Relaxed crystal structures

Lu4Pt7Ge6 (Im-3m), relaxed in r2SCAN:
{"group": "Im-3m", "cell": {"a": 8.411}, "sites": [["Lu", "8c", 0.25, 0.25, 0.25], ["Pt", "2a", 0, 0, 0], ["Pt", "12d", 0.25, 0, 0.5], ["Ge", "12e", 0.317, 0, 0]]}

Lu7Pt4Ge6 (Fmmm), relaxed in r2SCAN:
{"group": "Fmmm", "cell": {"a": 9.188, "b": 10.334, "c": 14.368}, "sites": [["Lu", "4a", 0, 0, 0], ["Lu", "8e", 0.25, 0.25, 0], ["Lu", "8f", 0.25, 0.25, 0.25], ["Lu", "8i", 0, 0, 0.3165], ["Pt", "16n", 0.1963, 0, 0.1532], ["Ge", "8g", 0.3482, 0, 0], ["Ge", "16m", 0, 0.2018, 0.1319]]}

Lu7Pt10 (Cmce), no spin, relaxed in r2SCAN:
{"group": "Cmce", "cell": {"a": 13.486, "b": 9.82, "c": 9.85}, "sites": [["Lu", "4a", 0, 0, 0], ["Lu", "8d", 0.3102, 0, 0], ["Lu", "8e", 0.25, 0.2508, 0.25], ["Lu", "8f", 0, 0.3177, 0.1809], ["Pt", "16g", 0.1451, 0.0004, 0.211], ["Pt", "16g", 0.3547, 0.2892, 0.0002], ["Pt", "8f", 0, 0.1127, 0.3874]]}

Th4Rh7Ge6 (Im-3m), relaxed in r2SCAN:
{"group": "Im-3m", "cell": {"a": 8.581}, "sites": [["Th", "8c", 0.25, 0.25, 0.25], ["Rh", "2a", 0, 0, 0], ["Rh", "12d", 0.25, 0, 0.5], ["Ge", "12e", 0.3274, 0, 0]]}

Y4Pt7Ge6 (Im-3m), relaxed in r2SCAN:
{"group": "Im-3m", "cell": {"a": 8.504}, "sites": [["Y", "8c", 0.25, 0.25, 0.25], ["Pt", "2a", 0, 0, 0], ["Pt", "12d", 0.25, 0, 0.5], ["Ge", "12e", 0.3207, 0, 0]]}
